Relaxed structures from a DFT study of pyridine adsorbed on bare In0.5Ga0.5As(110)

They can include metastable forms and reference structures, such as a clean host or a free molecule. Learned potentials proposed many of the starting structures, and made any amorphous part.

A slab (As30C5Ga15H5In15N), relaxed in r2SCAN+rVV10 with the first 24 atoms held:
71
Lattice="10.1604 0 0 -0.0606 14.3474 0 0 0 30" pbc="T T F"
As 9.29 2.441 5
As 2.495 7.223 5.001
As 5.863 12.005 5.002
As 2.868 0.101 5.187
As 6.235 4.884 5.186
As 9.6 9.665 5.185
In 0.324 0.246 5.726
In 3.692 5.027 5.726
In 7.057 9.808 5.729
Ga 7.025 2.679 5.833
Ga 0.23 7.46 5.834
Ga 3.598 12.243 5.835
As 5.894 1.146 7.337
In 0.028 3.471 7.277
As 9.26 5.927 7.338
In 3.393 8.253 7.279
As 2.467 10.711 7.339
In 6.761 13.036 7.279
Ga 3.418 1.101 7.382
Ga 6.785 5.884 7.382
Ga -0.008 10.668 7.379
As 2.648 3.445 7.492
As 6.013 8.226 7.495
As 9.381 13.01 7.493
As 5.93 4.761 9.433
As 9.29 9.548 9.432
As 2.499 14.337 9.44
In 6.843 2.301 9.503
As 9.469 2.275 9.533
Ga 3.449 4.683 9.486
As 2.673 7.046 9.53
In 0.047 7.089 9.487
Ga 6.804 9.478 9.484
As 6.041 11.844 9.539
In 3.42 11.882 9.477
Ga 0.011 14.26 9.482
As 2.546 3.525 11.484
As 5.903 8.289 11.461
As 9.245 13.081 11.464
Ga 0.078 3.459 11.585
As 9.43 5.798 11.632
Ga 3.44 8.235 11.575
As 2.635 10.572 11.609
Ga 6.774 13.054 11.592
In 3.485 1.072 11.678
As 6.107 1.061 11.675
In 6.8 5.822 11.7
In 0.009 10.633 11.685
Ga 0.332 7.381 13.129
Ga 3.698 12.133 13.114
In 0.307 0.271 13.18
In 3.683 5.056 13.244
In 7.03 9.805 13.223
Ga 7.095 2.475 13.457
As 9.533 2.615 13.775
As 2.675 7.397 13.774
As 6.029 12.142 13.78
As 2.687 14.175 13.921
As 6.145 4.69 13.983
As 9.499 9.435 13.96
H 4.617 2.179 15.036
N 6.533 1.442 15.194
H 8.399 0.621 15.483
C 5.269 1.543 15.621
C 7.388 0.665 15.872
C 4.817 0.878 16.747
H 3.781 0.978 17.04
C 6.953 14.322 17.009
C 5.704 0.085 17.458
H 7.678 13.704 17.521
H 5.319 13.899 18.343

A slab (As30C5Ga15H5In15N), relaxed in r2SCAN+rVV10 with the first 24 atoms held:
71
Lattice="10.1604 0 0 -0.0606 14.3474 0 0 0 30" pbc="T T F"
As 9.29 2.441 5
As 2.495 7.223 5.001
As 5.863 12.005 5.002
As 2.868 0.101 5.187
As 6.235 4.884 5.186
As 9.6 9.665 5.185
In 0.324 0.246 5.726
In 3.692 5.027 5.726
In 7.057 9.808 5.729
Ga 7.025 2.679 5.833
Ga 0.23 7.46 5.834
Ga 3.598 12.243 5.835
As 5.894 1.146 7.337
In 0.028 3.471 7.277
As 9.26 5.927 7.338
In 3.393 8.253 7.279
As 2.467 10.711 7.339
In 6.761 13.036 7.279
Ga 3.418 1.101 7.382
Ga 6.785 5.884 7.382
Ga -0.008 10.668 7.379
As 2.648 3.445 7.492
As 6.013 8.226 7.495
As 9.381 13.01 7.493
As 5.925 4.762 9.434
As 9.29 9.558 9.435
As 2.498 14.333 9.44
In 6.847 2.303 9.488
As 9.471 2.263 9.526
Ga 3.441 4.684 9.486
In 0.052 7.103 9.476
As 2.676 7.052 9.534
Ga 6.806 9.482 9.479
As 6.044 11.845 9.54
In 3.418 11.878 9.487
Ga 0.014 14.246 9.499
As 2.533 3.51 11.473
As 5.895 8.305 11.466
As 9.29 13.123 11.512
As 6.067 1.023 11.64
Ga 0.069 3.443 11.576
As 9.436 5.789 11.601
Ga 3.43 8.245 11.584
As 2.634 10.586 11.635
Ga 6.831 13.033 11.587
In 3.434 1.05 11.706
In 6.813 5.853 11.681
In 0.006 10.656 11.683
Ga 7.136 2.626 13.116
Ga 0.331 7.356 13.105
Ga 3.689 12.177 13.134
In 3.662 5.039 13.226
In 7.028 9.821 13.227
In 0.211 0.195 13.458
As 9.473 2.639 13.764
As 2.666 7.38 13.776
As 6.034 12.159 13.771
As 9.495 9.399 13.938
As 6.131 4.666 13.958
As 2.712 14.218 13.971
H 0.604 12.032 15.295
N 9.372 13.554 15.331
H 7.964 0.643 15.486
C 9.888 12.414 15.807
C 8.286 14.072 15.918
C 9.338 11.754 16.892
C 7.685 13.479 17.013
H 9.778 10.825 17.228
H 6.805 13.93 17.45
C 8.221 12.298 17.509
H 7.769 11.804 18.36

A slab (As30C5Ga15H5In15N), relaxed in r2SCAN+rVV10 with the first 24 atoms held:
71
Lattice="10.1604 0 0 -0.0606 14.3474 0 0 0 30" pbc="T T F"
As 9.29 2.441 5
As 2.495 7.223 5.001
As 5.863 12.005 5.002
As 2.868 0.101 5.187
As 6.235 4.884 5.186
As 9.6 9.665 5.185
In 0.324 0.246 5.726
In 3.692 5.027 5.726
In 7.057 9.808 5.729
Ga 7.025 2.679 5.833
Ga 0.23 7.46 5.834
Ga 3.598 12.243 5.835
As 5.894 1.146 7.337
In 0.028 3.471 7.277
As 9.26 5.927 7.338
In 3.393 8.253 7.279
As 2.467 10.711 7.339
In 6.761 13.036 7.279
Ga 3.418 1.101 7.382
Ga 6.785 5.884 7.382
Ga -0.008 10.668 7.379
As 2.648 3.445 7.492
As 6.013 8.226 7.495
As 9.381 13.01 7.493
As 5.924 4.764 9.435
As 9.296 9.554 9.438
As 2.506 14.325 9.434
In 6.843 2.305 9.486
As 9.469 2.263 9.528
Ga 3.439 4.692 9.483
In 0.055 7.098 9.476
As 2.677 7.059 9.539
Ga 6.808 9.476 9.483
As 6.045 11.838 9.534
In 3.418 11.865 9.505
Ga 0.025 14.248 9.486
As 2.54 3.501 11.46
As 5.884 8.298 11.466
As 9.285 13.088 11.482
As 6.066 1.014 11.632
Ga 0.077 3.45 11.575
As 9.432 5.787 11.609
Ga 3.412 8.269 11.592
Ga 6.817 13.023 11.582
In 3.437 1.034 11.704
In 6.807 5.848 11.686
In 0.064 10.636 11.678
As 2.685 10.623 11.676
Ga 7.13 2.596 13.129
Ga 0.337 7.349 13.114
In 0.321 0.267 13.247
In 3.668 5.018 13.222
In 7.052 9.836 13.178
Ga 3.676 12.032 13.459
As 9.473 2.61 13.774
As 2.668 7.354 13.779
As 6.115 12.18 13.772
As 9.491 9.393 13.923
As 6.137 4.649 13.961
As 2.722 14.245 13.988
H 1.216 11.714 15.079
N 3.139 10.984 15.197
H 5.012 10.166 15.445
C 1.881 11.073 15.645
C 4.008 10.2 15.851
C 1.451 10.39 16.769
C 3.655 9.493 16.983
H 0.419 10.481 17.08
H 4.391 8.87 17.474
C 2.353 9.591 17.454
H 2.044 9.043 18.336

A slab (As30C5Ga15H5In15N), relaxed in r2SCAN+rVV10 with the first 24 atoms held:
71
Lattice="10.1604 0 0 -0.0606 14.3474 0 0 0 30" pbc="T T F"
As 9.29 2.441 5
As 2.495 7.223 5.001
As 5.863 12.005 5.002
As 2.868 0.101 5.187
As 6.235 4.884 5.186
As 9.6 9.665 5.185
In 0.324 0.246 5.726
In 3.692 5.027 5.726
In 7.057 9.808 5.729
Ga 7.025 2.679 5.833
Ga 0.23 7.46 5.834
Ga 3.598 12.243 5.835
As 5.894 1.146 7.337
In 0.028 3.471 7.277
As 9.26 5.927 7.338
In 3.393 8.253 7.279
As 2.467 10.711 7.339
In 6.761 13.036 7.279
Ga 3.418 1.101 7.382
Ga 6.785 5.884 7.382
Ga -0.008 10.668 7.379
As 2.648 3.445 7.492
As 6.013 8.226 7.495
As 9.381 13.01 7.493
As 5.925 4.762 9.434
As 9.289 9.561 9.436
As 2.498 14.334 9.441
In 6.845 2.302 9.489
As 9.469 2.261 9.524
Ga 3.442 4.684 9.485
In 0.051 7.107 9.473
As 2.675 7.052 9.533
Ga 6.805 9.482 9.479
As 6.043 11.846 9.541
In 3.417 11.878 9.488
Ga 0.014 14.245 9.501
As 2.534 3.509 11.471
As 5.893 8.305 11.464
As 9.29 13.125 11.517
As 6.066 1.022 11.642
Ga 0.071 3.446 11.567
As 9.435 5.789 11.595
Ga 3.428 8.245 11.583
As 2.633 10.587 11.636
Ga 6.831 13.033 11.589
In 3.431 1.047 11.711
In 6.812 5.854 11.681
In 0.006 10.656 11.685
Ga 7.136 2.629 13.114
Ga 0.33 7.351 13.101
Ga 3.687 12.176 13.14
In 3.66 5.039 13.225
In 7.024 9.82 13.225
In 0.205 0.204 13.463
As 9.475 2.651 13.756
As 2.663 7.38 13.775
As 6.034 12.159 13.774
As 9.491 9.391 13.934
As 6.129 4.667 13.958
As 2.706 14.216 13.977
H 0.449 11.984 15.26
N 9.324 13.597 15.335
H 8.021 0.781 15.532
C 9.761 12.413 15.78
C 8.276 14.172 15.937
C 9.161 11.76 16.844
C 7.632 13.591 17.014
H 9.537 10.794 17.154
C 8.082 12.362 17.475
H 6.785 14.091 17.464
H 7.592 11.876 18.309

A slab (As30C5Ga15H5In15N), relaxed in r2SCAN+rVV10 with the first 24 atoms held:
71
Lattice="10.1604 0 0 -0.0606 14.3474 0 0 0 30" pbc="T T F"
As 9.29 2.441 5
As 2.495 7.223 5.001
As 5.863 12.005 5.002
As 2.868 0.101 5.187
As 6.235 4.884 5.186
As 9.6 9.665 5.185
In 0.324 0.246 5.726
In 3.692 5.027 5.726
In 7.057 9.808 5.729
Ga 7.025 2.679 5.833
Ga 0.23 7.46 5.834
Ga 3.598 12.243 5.835
As 5.894 1.146 7.337
In 0.028 3.471 7.277
As 9.26 5.927 7.338
In 3.393 8.253 7.279
As 2.467 10.711 7.339
In 6.761 13.036 7.279
Ga 3.418 1.101 7.382
Ga 6.785 5.884 7.382
Ga -0.008 10.668 7.379
As 2.648 3.445 7.492
As 6.013 8.226 7.495
As 9.381 13.01 7.493
As 5.925 4.762 9.433
As 9.292 9.563 9.439
As 2.499 14.33 9.437
In 6.848 2.303 9.486
As 9.472 2.258 9.522
Ga 3.442 4.688 9.484
In 0.051 7.108 9.473
As 2.674 7.054 9.531
Ga 6.807 9.479 9.481
As 6.047 11.843 9.542
In 3.42 11.874 9.49
Ga 0.014 14.241 9.504
As 2.536 3.518 11.469
As 5.888 8.296 11.46
As 9.287 13.107 11.529
As 6.072 1.02 11.637
Ga 0.07 3.451 11.561
As 9.431 5.787 11.593
Ga 3.425 8.239 11.587
As 2.639 10.587 11.642
Ga 6.822 13.027 11.598
In 3.442 1.059 11.692
In 6.808 5.846 11.685
In 0.011 10.64 11.702
Ga 7.134 2.616 13.124
Ga 0.332 7.339 13.106
Ga 3.692 12.179 13.143
In 3.666 5.034 13.237
In 7.017 9.803 13.225
In 0.287 0.242 13.381
As 9.478 2.641 13.752
As 2.664 7.376 13.778
As 6.04 12.152 13.782
As 9.484 9.372 13.937
As 6.137 4.66 13.963
As 2.745 14.24 13.979
H 8.823 11.899 15.189
H 8.182 14.287 15.562
C 9.474 12.565 15.744
C 9.125 13.9 15.934
H 0.816 11.077 16.147
C 0.506 12.105 16.286
C 10.044 0.362 16.684
H 9.798 1.406 16.855
C 1.286 12.995 17.013
N 0.959 14.275 17.221
H 2.222 12.668 17.457
